Relaxed crystal structures

NiBi2 (C2/m), relaxed in r2SCAN+rVV10:
{"group": "C2/m", "cell": {"a": 12.922, "b": 4.044, "c": 5.489, "beta": 100.35}, "sites": [["Ni", "4i", 0.2694, 0, 0.6509], ["Bi", "4i", 0.4114, 0.5, 0.6921], ["Bi", "4i", 0.3386, 0, 0.1795]]}

PtBi2 (C2/m), relaxed in r2SCAN+rVV10:
{"group": "C2/m", "cell": {"a": 12.918, "b": 4.177, "c": 5.816, "beta": 102.53}, "sites": [["Pt", "4i", 0.2702, 0, 0.6805], ["Bi", "4i", 0.4207, 0.5, 0.6979], ["Bi", "4i", 0.3466, 0, 0.1753]]}

NiBi2 (Cmcm), relaxed in r2SCAN+rVV10:
{"group": "Cmcm", "cell": {"a": 12.988, "b": 5.704, "c": 4.007}, "sites": [["Ni", "4c", 0, 0.1343, 0.25], ["Bi", "8g", 0.1253, 0.7486, 0.25]]}

NiBi2 (Pnma), relaxed in r2SCAN+rVV10:
{"group": "Pnma", "cell": {"a": 5.542, "b": 4.033, "c": 12.537}, "sites": [["Ni", "4c", 0.145, 0.25, 0.0213], ["Bi", "4c", 0.1379, 0.25, 0.4116], ["Bi", "4c", 0.3803, 0.25, 0.6638]]}

NiBi2 (P21/m), relaxed in r2SCAN+rVV10:
{"group": "P2_1/m", "cell": {"a": 6.619, "b": 4.001, "c": 5.547, "beta": 92.39}, "sites": [["Ni", "2e", 0.0263, 0.25, 0.1488], ["Bi", "2e", 0.2997, 0.75, 0.1492], ["Bi", "2e", 0.1793, 0.25, 0.6484]]}

NiBi2 (Pmma), relaxed in r2SCAN+rVV10:
{"group": "Pmma", "cell": {"a": 5.321, "b": 3.921, "c": 6.829}, "sites": [["Ni", "2a", 0, 0, 0], ["Bi", "2e", 0.25, 0, 0.3324], ["Bi", "2f", 0.25, 0.5, 0.8115]]}

NiBi2 (C2/m), relaxed in r2SCAN+rVV10:
{"group": "C2/m", "cell": {"a": 10.553, "b": 7.965, "c": 8.717, "beta": 128.06}, "sites": [["Ni", "4e", 0.25, 0.25, 0], ["Ni", "4g", 0, 0.266, 0], ["Bi", "8j", 0.0446, 0.2958, 0.3343], ["Bi", "4i", 0.2004, 0, 0.1668], ["Bi", "4i", 0.7362, 0, 0.1927]]}

NiBi2 (Pbcm), relaxed in r2SCAN+rVV10:
{"group": "Pbcm", "cell": {"a": 7.997, "b": 6.798, "c": 5.292}, "sites": [["Ni", "4c", 0.1283, 0.25, 0], ["Bi", "4d", 0.3827, 0.0979, 0.25], ["Bi", "4d", 0.1323, 0.5921, 0.25]]}

NiBi2 (Fm-3m), relaxed in r2SCAN+rVV10:
{"group": "Fm-3m", "cell": {"a": 6.583}, "sites": [["Ni", "4a", 0, 0, 0], ["Bi", "8c", 0.25, 0.25, 0.25]]}

NiBi2 (Pbcm), relaxed in PBEsol:
{"group": "Pbcm", "cell": {"a": 7.909, "b": 6.591, "c": 5.368}, "sites": [["Ni", "4c", 0.1325, 0.25, 0], ["Bi", "4d", 0.382, 0.0815, 0.25], ["Bi", "4d", 0.1358, 0.5994, 0.25]]}

NiBi2 (C2/m), relaxed in PBEsol:
{"group": "C2/m", "cell": {"a": 12.834, "b": 4.029, "c": 5.444, "beta": 100.58}, "sites": [["Ni", "4i", 0.2695, 0, 0.6502], ["Bi", "4i", 0.4135, 0.5, 0.697], ["Bi", "4i", 0.3407, 0, 0.1797]]}
